Relaxed point defects in CaBi2O4 (C2/c)

Each is one defect in a periodic cell, named by the atoms that it adds and removes. Nearby atoms may have rearranged, and its site needn't be the most stable one. Unless it was free, the lattice is the bulk crystal's, which may come from another functional.

One O vacancy (Bi16Ca8O31, charge +2), loosely relaxed in r2SCAN:
55
Lattice="-8.4068 -5.8198 -0.0192 8.4068 -5.8198 0.0192 1.3007 -5.8198 10.1106" pbc="T T T"
Bi -1.496 -2.956 0.17
O -2.793 -8.508 0.433
Bi -1.483 -6.956 0.622
Ca -1.407 -10.434 0.65
O -0.464 -1.205 0.894
O 0.197 -4.299 1.106
O 2.58 -5.531 1.332
O 0.043 -8.544 1.38
O -6 -7.041 1.37
O 2.695 -9.403 1.526
Ca -4.625 -9.152 1.618
Bi -4.725 -5.299 2.111
O 5.337 -5.076 2.248
Bi 4.308 -6.89 2.351
Bi -7.529 -7.269 2.715
Bi 1.154 -5.265 2.894
Ca 1.302 -8.867 3.411
O 1.982 -3.37 3.415
O 2.095 -11.341 3.619
O -3.701 -8.386 3.697
O 2.615 -6.792 3.674
O 4.56 -10.137 3.939
O 5.411 -7.037 4.337
Ca -2.405 -10.401 4.399
Bi -2.036 -6.964 4.409
O -0.759 -8.591 4.48
Bi 6.357 -8.827 4.937
Bi -5.044 -8.518 5.302
Bi 3.352 -10.566 5.644
O 2.105 -8.962 5.564
O -4.251 -10.359 5.906
Ca 3.469 -6.987 5.911
O -3.288 -7.43 6.119
O -1.036 -6.034 6.236
O 4.943 -9.235 6.442
O -1.382 -10.615 6.486
O -0.932 -13.78 6.607
Ca 0.172 -8.367 6.723
O 1.588 -6.612 7.232
Bi 0.09 -12.074 7.251
Bi 0.748 -4.737 7.315
O -3.838 -12.408 7.916
Bi 6.038 -12.083 7.921
Bi -2.977 -10.535 7.89
Ca 5.951 -8.37 8.437
O -1.333 -7.948 8.557
O 7.495 -10.631 8.665
O 1.213 -9.12 8.757
O -1.213 -11.75 8.925
O 1.015 -13.235 9.031
O 1.917 -16.273 9.271
Ca 2.693 -7.043 9.266
Bi 2.76 -10.578 9.52
O 4.079 -9.035 9.586
Bi 2.765 -14.461 9.922

One Ca vacancy (Bi16Ca7O32, charge -2), loosely relaxed in r2SCAN:
55
Lattice="-8.4068 -5.8198 -0.0192 8.4068 -5.8198 0.0192 1.3007 -5.8198 10.1106" pbc="T T T"
Bi -1.531 -3.067 0.06
O -2.764 -8.451 0.48
Bi -1.459 -6.874 0.641
O -0.57 -1.316 0.719
Ca -1.411 -10.451 0.87
O 0.207 -4.307 1.027
O 2.353 -5.916 1.146
O 0.122 -8.301 1.436
O -6.162 -6.909 1.372
O 2.711 -9.529 1.617
Ca -4.626 -9.169 1.648
O 5.057 -5.206 1.927
Bi -4.727 -5.484 2.223
Bi 4.337 -7.065 2.388
O -0.092 -10.908 2.62
Bi 0.548 -12.808 2.683
Bi 1.167 -5.473 2.862
Ca 1.115 -9.197 3.409
O 2.241 -3.758 3.43
O -3.801 -8.017 3.5
O 2.643 -6.837 3.669
O 2.347 -11.575 3.885
O 4.666 -10.234 4.082
O 5.326 -7.259 4.361
Bi -2.044 -6.869 4.414
O -0.478 -8.136 4.537
Bi 6.373 -8.939 5.029
Bi -5.076 -8.534 5.082
O 2.137 -9.013 5.576
Bi 3.376 -10.63 5.735
Ca 3.468 -6.937 5.861
O -4.448 -10.349 5.972
O -3.222 -7.467 6.115
O -1.121 -5.724 6.232
O -1.314 -10.449 6.554
O 5.02 -9.312 6.598
O -0.95 -13.723 6.682
Ca 0.167 -8.351 6.689
Bi 0.051 -11.976 7.254
O 1.557 -6.558 7.253
Bi 0.777 -4.646 7.412
Bi -3.082 -10.387 7.69
O -3.849 -12.334 7.902
Bi 6.05 -11.982 7.922
Ca 5.952 -8.261 8.498
O -1.323 -7.875 8.506
O 1.17 -9.21 8.644
O 7.531 -10.603 8.759
O -1.205 -11.742 8.958
O 1.118 -13.107 9.074
O 1.931 -16.205 9.343
Ca 2.669 -7.002 9.293
Bi 2.776 -10.607 9.475
O 4.073 -9.015 9.648
Bi 2.851 -14.414 10.054

One Ca vacancy (Bi16Ca7O32, charge -1, atomic moments summing to 0.9 μB), loosely relaxed in r2SCAN:
55
Lattice="-8.4068 -5.8198 -0.0192 8.4068 -5.8198 0.0192 1.3007 -5.8198 10.1106" pbc="T T T"
Bi -1.52 -3.085 0.073
O -2.765 -8.43 0.466
Bi -1.457 -6.852 0.647
O -0.562 -1.312 0.721
Ca -1.413 -10.42 0.876
O 0.223 -4.307 1.013
O 2.332 -5.962 1.12
O 0.111 -8.306 1.434
O -6.166 -6.886 1.378
O 2.73 -9.49 1.63
Ca -4.623 -9.146 1.628
O 5.046 -5.181 1.919
Bi -4.731 -5.481 2.178
Bi 4.316 -7.046 2.332
O -0.113 -10.892 2.64
Bi 0.519 -12.792 2.667
Bi 1.159 -5.49 2.845
Ca 1.13 -9.191 3.388
O 2.258 -3.768 3.4
O -3.839 -7.972 3.532
O 2.64 -6.845 3.646
O 2.382 -11.459 3.87
O 4.955 -10.626 4.185
O 5.302 -7.387 4.289
O -0.476 -8.026 4.51
Bi -2.183 -6.895 4.548
Bi 6.442 -8.961 5.064
Bi -5.165 -8.587 5.086
O 2.171 -9.021 5.538
Bi 3.391 -10.662 5.752
Ca 3.495 -6.965 5.838
O -4.461 -10.366 5.939
O -3.314 -7.539 6.193
O -1.23 -5.763 6.224
O -1.322 -10.428 6.531
O 4.984 -9.265 6.556
O -0.955 -13.695 6.71
Ca 0.205 -8.345 6.697
O 1.558 -6.548 7.244
Bi 0.05 -11.939 7.269
Bi 0.823 -4.626 7.446
Bi -3.09 -10.36 7.671
O -3.848 -12.31 7.894
Bi 6.042 -11.994 8.004
Ca 5.933 -8.238 8.494
O -1.295 -7.879 8.5
O 1.173 -9.204 8.64
O 7.543 -10.625 8.747
O -1.198 -11.688 8.972
O 1.125 -13.072 9.085
O 1.947 -16.179 9.334
Ca 2.681 -6.997 9.287
Bi 2.777 -10.608 9.457
O 4.068 -9.004 9.651
Bi 2.85 -14.358 10.057

One Bi vacancy (Bi15Ca8O32, charge -3), loosely relaxed in r2SCAN:
55
Lattice="-8.4068 -5.8198 -0.0192 8.4068 -5.8198 0.0192 1.3007 -5.8198 10.1106" pbc="T T T"
Bi -1.54 -3.123 0.052
O -2.61 -8.508 0.512
Ca -1.318 -10.564 0.672
Bi -1.51 -6.734 0.726
O -0.621 -1.35 0.738
O 0.178 -4.353 1.037
O -6.247 -6.669 1.297
O 2.556 -5.586 1.308
Ca -4.567 -9.26 1.632
O 2.896 -9.359 1.921
O 0.091 -7.314 2.039
O 5.239 -5.203 2.121
Bi -4.695 -5.367 2.223
Bi 4.199 -7.043 2.275
Bi 0.604 -12.749 2.686
O -0.212 -10.822 2.754
Bi 1.095 -5.413 2.889
Ca 1.099 -8.943 3.275
O 2.209 -3.499 3.339
O -3.564 -8.462 3.619
O 2.628 -6.797 3.681
O 2.465 -11.78 3.928
O 4.769 -10.339 4.145
Ca -2.181 -10.483 4.157
O 5.433 -7.21 4.243
Bi -2.035 -6.965 4.366
O -0.782 -8.57 4.642
Bi 6.394 -8.926 5.043
Bi -5.104 -8.63 5.065
O 2.108 -9.047 5.436
Bi 3.358 -10.655 5.72
O -4.247 -10.474 5.711
Ca 3.501 -7.033 5.838
O -3.355 -7.333 6.034
O -1.07 -5.958 6.199
O -1.476 -10.679 6.363
O 4.951 -9.19 6.545
O -0.924 -13.754 6.736
Ca 0.231 -8.352 6.666
O 1.606 -6.616 7.107
Bi 0.058 -11.98 7.328
Bi 0.842 -4.676 7.461
Bi -3.086 -10.492 7.73
Bi 6.026 -12.083 7.849
O -3.889 -12.406 7.889
Ca 5.966 -8.337 8.527
O -1.305 -7.957 8.45
O 7.393 -10.577 8.643
O 1.164 -9.3 8.636
O -1.378 -11.548 8.859
O 1.015 -12.822 9.155
O 1.764 -16.447 9.298
Ca 2.634 -6.976 9.254
Bi 2.81 -10.684 9.541
O 4.068 -9.019 9.669

One Bi vacancy (Bi15Ca8O32, charge -2, atomic moments summing to 0.9 μB), loosely relaxed in r2SCAN:
55
Lattice="-8.4068 -5.8198 -0.0192 8.4068 -5.8198 0.0192 1.3007 -5.8198 10.1106" pbc="T T T"
Bi -1.569 -3.104 0.039
O -2.615 -8.497 0.488
Bi -1.385 -6.821 0.546
Ca -1.317 -10.629 0.695
O -0.602 -1.375 0.776
O 0.015 -4.571 0.97
O -6.223 -6.659 1.313
O 2.524 -5.54 1.302
Ca -4.577 -9.248 1.642
O 2.903 -9.362 1.953
O 0.041 -7.339 2.009
O 5.228 -5.191 2.136
Bi -4.663 -5.362 2.219
Bi 4.184 -7.032 2.283
Bi 0.637 -12.736 2.719
O -0.209 -10.821 2.785
Bi 1.096 -5.368 2.894
Ca 1.099 -8.95 3.299
O 2.185 -3.493 3.336
O -3.575 -8.472 3.626
O 2.589 -6.782 3.675
O 2.504 -11.801 3.932
O 4.776 -10.341 4.147
Ca -2.179 -10.478 4.173
O 5.392 -7.199 4.243
Bi -2.038 -6.962 4.362
O -0.786 -8.57 4.654
Bi 6.374 -8.918 5.018
Bi -5.108 -8.582 5.071
O 2.109 -9.041 5.438
Bi 3.365 -10.644 5.724
O -4.253 -10.433 5.772
Ca 3.489 -7.027 5.845
O -3.365 -7.333 6.028
O -1.079 -5.942 6.188
O -1.482 -10.694 6.43
O 4.945 -9.179 6.536
O -0.947 -13.737 6.719
Ca 0.245 -8.312 6.674
O 1.619 -6.578 7.113
Bi 0.081 -12.005 7.262
Bi 0.849 -4.644 7.496
Bi -3.139 -10.458 7.719
Bi 6.027 -12.061 7.841
O -3.856 -12.388 7.91
O -1.305 -7.935 8.439
Ca 5.942 -8.354 8.503
O 7.384 -10.56 8.658
O 1.192 -9.238 8.661
O -1.232 -11.569 8.948
O 1.106 -12.993 9.009
O 1.759 -16.45 9.333
Ca 2.63 -6.969 9.271
Bi 2.806 -10.666 9.516
O 4.044 -8.999 9.691

One interstitial O atom (Bi16Ca8O33, charge -2), relaxed in r2SCAN:
57
Lattice="-8.4068 -5.8198 -0.0192 8.4068 -5.8198 0.0192 1.3007 -5.8198 10.1106" pbc="T T T"
Bi -1.486 -3.062 0.265
O -2.752 -8.507 0.444
Bi -1.493 -6.898 0.625
O -0.502 -1.189 0.603
Ca -1.336 -10.492 0.798
O 0.242 -4.298 1.017
O 2.467 -5.766 1.142
O -6.198 -6.901 1.353
O 0.096 -8.338 1.455
O 2.601 -9.596 1.623
Ca 3.766 -3.434 1.613
Bi -4.781 -5.506 2.203
O 5.197 -5.174 2.159
Bi 4.455 -7.12 2.424
O 6.632 -8.435 2.535
Bi 0.394 -12.944 2.628
Bi 1.226 -5.506 2.829
O -0.347 -10.997 2.896
Ca 1.084 -9.258 3.44
O 2.25 -3.776 3.43
O -3.653 -8.335 3.578
O 2.646 -6.898 3.681
O 2.385 -11.582 3.91
O 4.614 -10.121 4.036
Ca -2.219 -10.494 4.238
O 5.355 -7.009 4.448
Bi -2.062 -6.899 4.411
O -0.803 -8.509 4.591
Bi 6.339 -8.882 4.787
Bi -5.098 -8.576 5.087
O 2.022 -9.036 5.556
Bi 3.392 -10.564 5.746
O -4.168 -10.328 5.838
Ca 3.466 -7.057 5.895
O -3.375 -7.303 6.049
O -1.043 -5.954 6.246
O -1.361 -10.65 6.441
O 4.872 -9.086 6.475
O -0.813 -13.788 6.672
Ca 0.19 -8.312 6.765
O 1.601 -6.533 7.225
Bi 0.135 -12.059 7.252
Bi 0.737 -4.654 7.367
Bi -2.992 -10.475 7.777
O -3.854 -12.353 7.918
Bi 6.016 -12.06 7.913
Ca 5.964 -8.312 8.399
O -1.439 -7.967 8.474
O 7.513 -10.651 8.724
O 1.282 -9.087 8.688
O -1.212 -11.774 8.901
O 1.122 -13.119 9.097
O 1.914 -16.147 9.306
Ca 2.688 -7.057 9.268
Bi 2.762 -10.564 9.417
O 4.132 -9.037 9.606
Bi 2.843 -14.395 10.057

One interstitial O atom (Bi16Ca8O33, charge -1, atomic moments summing to 0.9 μB), loosely relaxed in r2SCAN:
57
Lattice="-8.4068 -5.8198 -0.0192 8.4068 -5.8198 0.0192 1.3007 -5.8198 10.1106" pbc="T T T"
Bi -1.459 -3.045 0.184
O -2.754 -8.506 0.459
Bi -1.488 -6.902 0.626
O -0.501 -1.189 0.604
Ca -1.339 -10.478 0.791
O 0.244 -4.285 1.014
O 2.469 -5.768 1.144
O 0.099 -8.347 1.442
O -6.193 -6.895 1.363
O 2.637 -9.568 1.625
Ca 3.761 -3.421 1.625
Bi -4.766 -5.483 2.211
O 5.189 -5.177 2.163
Bi 4.417 -7.091 2.443
O 6.637 -8.467 2.536
Bi 0.433 -12.914 2.606
Bi 1.21 -5.483 2.821
O -0.339 -11.001 2.893
Ca 1.09 -9.244 3.429
O 2.212 -3.747 3.428
O -3.656 -8.344 3.592
O 2.64 -6.889 3.67
O 2.384 -11.586 3.908
O 4.611 -10.106 4.036
Ca -2.217 -10.48 4.246
O 5.355 -7.009 4.446
Bi -2.067 -6.904 4.411
O -0.801 -8.508 4.575
Bi 6.313 -8.864 4.869
Bi -5.097 -8.588 5.104
O 2.033 -9.028 5.555
Bi 3.376 -10.574 5.734
O -4.168 -10.345 5.834
Ca 3.456 -7.04 5.9
O -3.369 -7.318 6.063
O -1.051 -5.962 6.255
O -1.356 -10.652 6.438
O 4.889 -9.105 6.489
O -0.835 -13.803 6.654
Ca 0.18 -8.314 6.736
Bi 0.131 -12.068 7.24
O 1.595 -6.547 7.228
Bi 0.737 -4.667 7.373
Bi -2.994 -10.486 7.773
O -3.848 -12.368 7.913
Bi 6.022 -12.071 7.927
Ca 5.973 -8.315 8.427
O -1.417 -7.986 8.492
O 7.506 -10.652 8.729
O 1.264 -9.107 8.673
O -1.204 -11.78 8.893
O 1.114 -13.134 9.085
O 1.913 -16.163 9.31
Ca 2.698 -7.04 9.26
Bi 2.779 -10.576 9.429
O 4.12 -9.028 9.608
Bi 2.842 -14.407 10.041

One interstitial Ca atom (Bi16Ca9O32, charge +2), loosely relaxed in r2SCAN:
57
Lattice="-8.4068 -5.8198 -0.0192 8.4068 -5.8198 0.0192 1.3007 -5.8198 10.1106" pbc="T T T"
Bi -1.512 -3.124 0.076
Bi -1.514 -6.659 0.518
O -2.765 -8.34 0.57
Ca 7.037 -5.162 0.579
O -0.517 -1.392 0.755
O 0.238 -4.393 1.004
O 2.589 -5.602 1.262
O -6.171 -6.842 1.377
O 0.13 -8.06 1.518
O 2.679 -9.42 1.604
Ca -4.811 -9.055 1.592
Bi -4.727 -5.357 2.172
Bi 4.22 -6.885 2.287
O 5.21 -4.998 2.318
Ca -1.786 -8.987 2.519
O -0.36 -10.823 2.746
Bi 0.635 -12.71 2.77
Bi 1.174 -5.354 2.87
Ca 1.247 -9.064 3.446
O -3.692 -8.045 3.52
O 2.17 -3.595 3.458
O 2.62 -6.836 3.662
O 2.264 -11.425 3.798
O 4.619 -10.217 4.056
O 5.373 -7.21 4.301
Ca -2.175 -10.98 4.483
O -0.799 -8.351 4.469
Bi -2.037 -6.661 4.522
Bi 6.364 -8.939 4.985
Bi -4.997 -8.571 5.108
O 2.093 -8.964 5.586
Bi 3.333 -10.595 5.731
O -4.065 -10.376 5.739
Ca 3.437 -7.019 5.896
O -3.285 -7.284 6.112
O -1.022 -5.871 6.322
O -1.267 -10.503 6.49
O 4.977 -9.257 6.529
O -0.944 -13.683 6.585
Ca 0.156 -8.314 6.705
Bi 0.16 -12.024 7.212
O 1.574 -6.523 7.274
Bi 0.734 -4.633 7.373
Bi -2.986 -10.45 7.777
O -3.826 -12.339 7.874
Bi 5.999 -12.027 7.961
Ca 5.997 -8.309 8.465
O 1.173 -9.266 8.638
O -1.31 -7.869 8.566
O 7.424 -10.505 8.684
O -1.227 -11.684 8.832
O 1.031 -13.108 9.039
Ca 2.718 -7.016 9.271
O 1.817 -16.201 9.409
Bi 2.821 -10.597 9.439
O 4.058 -8.962 9.578
Bi 2.745 -14.394 10.046

One interstitial Ca atom (Bi16Ca9O32, charge +1, atomic moments summing to 0.6 μB), loosely relaxed in r2SCAN:
57
Lattice="-8.4068 -5.8198 -0.0192 8.4068 -5.8198 0.0192 1.3007 -5.8198 10.1106" pbc="T T T"
Bi -1.516 -3.143 0.069
O -2.773 -8.323 0.578
Bi -1.504 -6.637 0.564
Ca 7.012 -5.173 0.591
O -0.53 -1.404 0.767
O 0.253 -4.374 1.013
O 2.588 -5.603 1.265
O -6.171 -6.85 1.382
O 0.128 -8.05 1.504
O 2.702 -9.43 1.577
Ca -4.813 -9.049 1.622
Bi -4.701 -5.366 2.171
Bi 4.215 -6.896 2.28
O 5.209 -5.002 2.317
Ca -1.783 -8.961 2.52
O -0.358 -10.826 2.745
Bi 0.64 -12.719 2.779
Bi 1.146 -5.366 2.871
Ca 1.252 -9.056 3.417
O -3.689 -8.037 3.534
O 2.147 -3.608 3.482
O 2.62 -6.845 3.657
O 2.265 -11.425 3.795
O 4.603 -10.194 4.046
O 5.387 -7.221 4.29
Ca -2.152 -10.99 4.471
O -0.789 -8.33 4.461
Bi -2.049 -6.637 4.476
Bi 6.371 -8.958 4.991
Bi -4.984 -8.592 5.16
O 2.088 -8.96 5.571
Bi 3.326 -10.592 5.718
O -4.034 -10.423 5.712
Ca 3.446 -7.016 5.893
O -3.296 -7.287 6.113
O -0.997 -5.865 6.329
O -1.247 -10.482 6.47
O 4.975 -9.257 6.535
O -0.954 -13.677 6.581
Ca 0.15 -8.294 6.687
Bi 0.149 -12.022 7.234
O 1.598 -6.523 7.262
Bi 0.737 -4.632 7.384
Bi -2.99 -10.448 7.767
O -3.851 -12.339 7.887
Bi 6.009 -12.026 7.94
Ca 6.001 -8.29 8.482
O 1.176 -9.264 8.632
O -1.299 -7.863 8.571
O 7.403 -10.485 8.703
O -1.254 -11.68 8.825
O 1.041 -13.11 9.039
Ca 2.709 -7.014 9.274
O 1.786 -16.246 9.437
Bi 2.827 -10.595 9.451
O 4.062 -8.96 9.595
Bi 2.731 -14.414 9.992

One interstitial Bi atom (Bi17Ca8O32, charge +5), loosely relaxed in r2SCAN:
57
Lattice="-8.4068 -5.8198 -0.0192 8.4068 -5.8198 0.0192 1.3007 -5.8198 10.1106" pbc="T T T"
O -2.644 -8.525 0.245
Bi -1.429 -6.886 0.63
O 0.131 -4.768 0.671
Ca -1.266 -10.388 0.789
O 2.509 -6.119 0.823
Bi 0.904 -2.838 1.138
O 0.274 -8.104 1.438
O -6.8 -6.74 1.522
O 2.723 -9.481 1.591
Ca -4.336 -9.395 1.567
O 5.319 -5.285 2.113
O -0.85 -2.258 2.076
Bi -4.733 -5.362 2.257
Bi 4.72 -7.233 2.427
Bi 1.319 -5.848 2.621
O 1.981 -3.747 2.736
O -0.359 -10.71 2.894
Ca 1.182 -9.08 3.439
Bi 0.402 -12.473 3.468
O -3.643 -8.329 3.473
O 2.909 -6.87 3.514
O 2.311 -11.369 3.869
O 4.637 -10.056 3.939
Ca -2.223 -10.303 4.181
O 5.639 -7.089 4.382
Bi -2.073 -6.813 4.379
O -0.731 -8.341 4.546
Bi -5.023 -8.496 5.03
Bi 6.484 -8.91 5.073
O -4.201 -10.325 5.648
O 2.135 -8.884 5.599
Bi 3.415 -10.481 5.704
Ca 3.557 -6.901 5.785
O -3.446 -7.372 5.996
O -1.15 -5.912 6.25
O -1.409 -10.689 6.304
O 4.993 -9.195 6.536
Ca 0.271 -8.07 6.618
O -0.954 -13.728 6.874
O 1.674 -6.318 7.045
Bi 0.083 -11.957 7.175
Bi 0.626 -4.555 7.397
Bi -3.058 -10.325 7.55
O -3.785 -12.263 7.894
Bi 6.018 -12.13 7.929
O -1.47 -8.195 8.244
Ca 5.793 -8.269 8.461
O 7.614 -11.042 8.852
O -0.935 -11.162 8.962
Ca 2.687 -6.538 9.034
O 1.261 -12.844 9.078
O 1.835 -16.074 9.329
Bi 2.882 -11.046 9.252
O 1.151 -8.348 9.357
O 3.823 -9.062 9.903
Bi 2.973 -14.393 10.01
Bi -0.715 -9.176 9.973

One interstitial Bi atom (Bi17Ca8O32, charge +3), loosely relaxed in r2SCAN:
57
Lattice="-8.4068 -5.8198 -0.0192 8.4068 -5.8198 0.0192 1.3007 -5.8198 10.1106" pbc="T T T"
O -2.704 -8.31 0.436
Bi 5.356 -6.409 0.435
Bi -1.426 -6.697 0.635
O -0.981 -1.316 0.795
O 0.211 -4.426 0.865
Ca -1.073 -9.959 0.951
O 2.605 -5.788 1.001
O -6.481 -6.65 1.288
O 0.245 -8.091 1.5
Ca -4.552 -9.228 1.582
O 2.73 -9.431 1.738
O 5.44 -5.049 1.981
Bi -4.869 -5.543 2.14
Bi 0.384 -12.781 2.69
Bi 1.296 -5.52 2.66
O -0.286 -10.865 2.924
Bi 4.239 -7.961 2.893
O 2.271 -3.768 3.289
Ca 1.062 -9.106 3.501
O -3.645 -8.379 3.534
O 2.558 -7.063 3.691
O 2.348 -11.677 3.875
O 4.482 -9.881 3.943
Ca -2.249 -10.517 4.199
Bi -2.102 -6.931 4.242
O -0.853 -8.492 4.562
O 5.416 -7.256 4.625
Bi -5.166 -8.622 4.984
Bi 6.557 -8.983 5.219
O 2.114 -8.949 5.605
Bi 3.307 -10.607 5.674
O -4.219 -10.375 5.736
O -3.432 -7.272 5.887
Ca 3.394 -6.825 5.928
O -1.041 -5.88 6.155
O -1.413 -10.746 6.359
O 5.193 -9.648 6.674
Ca 0.189 -8.158 6.659
O -0.88 -13.791 6.857
Bi 0.146 -11.979 7.215
O 1.586 -6.419 7.291
Bi 5.858 -12.051 7.574
Bi 0.685 -4.602 7.603
Bi -3.052 -10.434 7.656
O -3.835 -12.353 7.915
O -1.431 -7.964 8.349
Ca 5.9 -8.292 8.532
O 1.256 -9.094 8.561
O -1.006 -11.391 8.939
O 7.449 -10.799 9.043
O 1.169 -13.017 9.105
Bi 2.872 -10.553 9.346
Ca 2.647 -7.028 9.25
O 1.943 -16.034 9.424
O 4.063 -8.919 9.7
Bi 2.911 -14.205 10.023
Bi -0.258 -9.184 9.959

One interstitial Bi atom (Bi17Ca8O32, charge +4, atomic moments summing to 0.9 μB), loosely relaxed in r2SCAN:
57
Lattice="-8.4068 -5.8198 -0.0192 8.4068 -5.8198 0.0192 1.3007 -5.8198 10.1106" pbc="T T T"
O -2.632 -8.593 0.235
Bi -1.445 -6.922 0.649
Ca -1.224 -10.429 0.8
O 2.469 -6.009 0.795
O 0.034 -4.811 0.774
Bi 0.947 -2.81 1.248
O 0.252 -8.141 1.425
O -6.758 -6.581 1.523
O 2.742 -9.424 1.575
Ca 4.083 -3.646 1.565
O -0.967 -1.917 1.807
O 5.357 -5.308 2.14
Bi -4.794 -5.357 2.215
Bi 4.794 -7.271 2.423
Bi 1.37 -5.832 2.641
O -0.361 -10.597 2.937
O 2.091 -3.781 2.905
Bi 0.379 -12.385 3.411
Ca 1.219 -9.012 3.455
O -3.63 -8.343 3.457
O 2.947 -6.923 3.496
O 2.285 -11.307 3.884
O 4.647 -10.071 3.959
Ca -2.232 -10.268 4.205
O 5.666 -7.103 4.394
Bi -2.074 -6.807 4.394
O -0.718 -8.321 4.591
Bi -5.046 -8.516 4.984
Bi 6.483 -8.935 5.096
O -4.223 -10.331 5.645
O 2.153 -8.883 5.615
Bi 3.422 -10.492 5.706
Ca 3.561 -6.912 5.776
O -3.45 -7.383 5.989
O -1.436 -10.698 6.321
O -1.183 -5.861 6.261
O 4.99 -9.183 6.551
Ca 0.285 -8.123 6.67
O -0.959 -13.755 6.878
O 1.666 -6.342 7.038
Bi 0.065 -11.98 7.197
Bi 0.635 -4.578 7.417
Bi -3.084 -10.325 7.567
O -3.822 -12.263 7.899
Bi 6.009 -12.14 7.95
O -1.495 -8.202 8.249
Ca 5.784 -8.248 8.481
O 7.681 -11.153 8.879
O -1.007 -11.231 8.958
Ca 2.655 -6.628 9.032
O 1.202 -12.872 9.074
O 1.239 -8.716 9.095
O 1.885 -16.092 9.313
Bi 2.747 -10.857 9.251
Bi -0.636 -9.219 9.948
O 3.892 -9.02 9.877
Bi 2.955 -14.344 9.989

One interstitial Bi atom (Bi17Ca8O32, charge +2, atomic moments summing to 0.8 μB), loosely relaxed in r2SCAN:
57
Lattice="-8.4068 -5.8198 -0.0192 8.4068 -5.8198 0.0192 1.3007 -5.8198 10.1106" pbc="T T T"
O -2.73 -8.336 0.449
Bi -1.413 -6.751 0.601
Bi 4.671 -6.316 0.629
Ca -1.196 -10.182 0.8
O 7.346 -7.051 0.847
O 2.582 -5.643 1.04
O 0.237 -4.321 0.969
O -6.513 -6.79 1.348
O 0.157 -8.247 1.472
Ca -4.643 -9.061 1.608
O 2.683 -9.571 1.808
O 5.268 -4.965 2.045
Bi -4.906 -5.68 2.24
Bi 0.234 -12.878 2.641
Bi 1.278 -5.44 2.745
O -0.345 -10.923 2.881
Bi 4.228 -8.168 2.967
O 2.242 -3.711 3.388
Ca 0.998 -9.175 3.483
O -3.667 -8.287 3.536
O 2.577 -7.054 3.616
O 2.339 -11.778 3.99
O 4.593 -10.166 4.037
Ca -2.256 -10.477 4.187
Bi -2.051 -6.885 4.247
O -0.859 -8.507 4.601
O 5.451 -7.304 4.615
Bi -5.106 -8.526 5.063
Bi 6.596 -9.039 5.194
O 2.186 -8.971 5.536
Bi 3.341 -10.672 5.744
O -4.15 -10.326 5.749
O -3.382 -7.132 5.885
Ca 3.451 -6.805 5.873
O -0.927 -5.818 6.066
O -1.361 -10.776 6.326
Ca 0.264 -8.145 6.641
O 5.234 -9.634 6.678
O -0.811 -13.831 6.797
Bi 0.179 -12.019 7.196
O 1.652 -6.421 7.22
Bi 0.834 -4.53 7.434
Bi 6.058 -11.905 7.643
Bi -2.964 -10.452 7.664
O -3.798 -12.355 7.876
O -1.376 -7.937 8.333
Ca 5.972 -8.296 8.507
O 1.267 -8.946 8.644
O 7.582 -10.618 8.731
O -1.031 -11.549 8.885
O 1.212 -13.095 9.087
Ca 2.697 -6.942 9.217
O 2.002 -16.115 9.37
Bi 2.772 -10.436 9.354
O 4.084 -8.882 9.649
Bi -0.315 -8.936 10.01
Bi 2.868 -14.311 10.054

O in place of one Ca atom (Bi16Ca7O33, charge +2, atomic moments summing to 1.7 μB), loosely relaxed in r2SCAN:
56
Lattice="-8.4068 -5.8198 -0.0192 8.4068 -5.8198 0.0192 1.3007 -5.8198 10.1106" pbc="T T T"
Bi -1.541 -2.996 0.083
O -2.676 -8.624 0.459
Ca -1.187 -10.476 0.61
Bi -1.408 -6.998 0.658
O -0.562 -1.244 0.807
O 0.162 -4.385 1.077
O -6.309 -6.503 1.27
O 0.204 -8.617 1.359
O 2.666 -5.443 1.375
Ca -4.543 -9.161 1.652
O 3.075 -9.226 1.915
Bi -4.674 -5.421 2.256
Bi 4.088 -7.28 2.373
O 5.6 -5.076 2.477
Bi -7.694 -7.118 2.678
Bi 1.174 -5.218 2.897
O -0.629 -10.834 3.04
O 2.053 -3.282 3.304
Ca 1.187 -9.069 3.446
O -1.928 -10.808 3.49
O -3.907 -7.868 3.495
O 2.453 -6.911 3.622
O 2.202 -11.397 3.777
O 5.091 -7.633 4.239
O 4.849 -10.777 4.27
O -0.529 -8.146 4.54
Bi -2.156 -6.892 4.495
Bi 6.362 -9.069 5.112
Bi -5.14 -8.448 5.148
O 2.135 -9.044 5.574
O -4.483 -10.353 5.712
Bi 3.294 -10.689 5.836
Ca 3.404 -7.015 5.809
O -3.275 -7.566 6.161
O -1.276 -5.706 6.167
O -1.311 -10.515 6.538
O 4.909 -9.38 6.625
O -1.005 -13.784 6.695
Ca 0.176 -8.414 6.729
O 1.506 -6.579 7.158
Bi -0.003 -12.032 7.266
Bi 0.734 -4.684 7.253
Bi -3.178 -10.356 7.488
O -3.873 -12.3 7.777
Bi 6.019 -12.02 7.96
Ca -2.51 -14.019 8.487
O -1.312 -7.901 8.497
O 7.564 -10.702 8.684
O 1.237 -9.128 8.732
O -1.147 -11.918 9.044
O 1.964 -16.166 9.141
O 1.299 -13.102 9.133
Ca 2.661 -6.934 9.198
Bi 2.828 -10.473 9.553
O 4.044 -8.818 9.777
Bi 2.849 -14.402 9.893
